Relaxed crystal structures

Zn2SeS (P-4m2), relaxed in r2SCANh:
{"group": "P-4m2", "cell": {"a": 3.909, "c": 5.527}, "sites": [["Zn", "2g", 0, 0.5, 0.2629], ["Se", "1a", 0, 0, 0], ["S", "1c", 0.5, 0.5, 0.5]]}

ZnGaPS (R3m), relaxed in r2SCANh:
{"group": "R3m", "cell": {"a": 3.832, "c": 18.831}, "sites": [["Zn", "3a", 0, 0, 0], ["Ga", "3a", 0, 0, 0.4973], ["P", "3a", 0, 0, 0.1244], ["S", "3a", 0, 0, 0.6217]]}

ZnGaPS (R3m), relaxed in r2SCANh:
{"group": "R3m", "cell": {"a": 3.832, "c": 37.638}, "sites": [["Zn", "3a", 0, 0, 0], ["Zn", "3a", 0, 0, 0.75], ["Ga", "3a", 0, 0, 0.4991], ["Ga", "3a", 0, 0, 0.2492], ["S", "3a", 0, 0, 0.0607], ["S", "3a", 0, 0, 0.3115], ["P", "3a", 0, 0, 0.8122], ["P", "3a", 0, 0, 0.5629]]}

CuZn2AlS4 (I-42m), relaxed in r2SCANh:
{"group": "I-42m", "cell": {"a": 5.345, "c": 10.624}, "sites": [["Cu", "2a", 0, 0, 0], ["Zn", "4d", 0, 0.5, 0.25], ["Al", "2b", 0, 0, 0.5], ["S", "8i", 0.2455, 0.2455, 0.3786]]}

CdZn2S3 (Cc), relaxed in r2SCANh:
{"group": "Cc", "cell": {"a": 6.785, "b": 11.8, "c": 6.76, "beta": 109.07}, "sites": [["Cd", "4a", 0, 0.0868, 0], ["Zn", "4a", 0.0002, 0.417, 0.0026], ["Zn", "4a", 0.0015, 0.2546, 0.5035], ["S", "4a", 0.1059, 0.4185, 0.3697], ["S", "4a", 0.1353, 0.2621, 0.8716], ["S", "4a", 0.138, 0.0943, 0.3939]]}

CdZn2S3 (Cmc21), relaxed in r2SCANh:
{"group": "Cmc2_1", "cell": {"a": 11.771, "b": 6.799, "c": 6.393}, "sites": [["Cd", "4a", 0, 0.1734, 0.5], ["Zn", "8b", 0.1698, 0.3365, 0.0017], ["S", "8b", 0.1777, 0.344, 0.3678], ["S", "4a", 0, 0.1876, 0.8975]]}
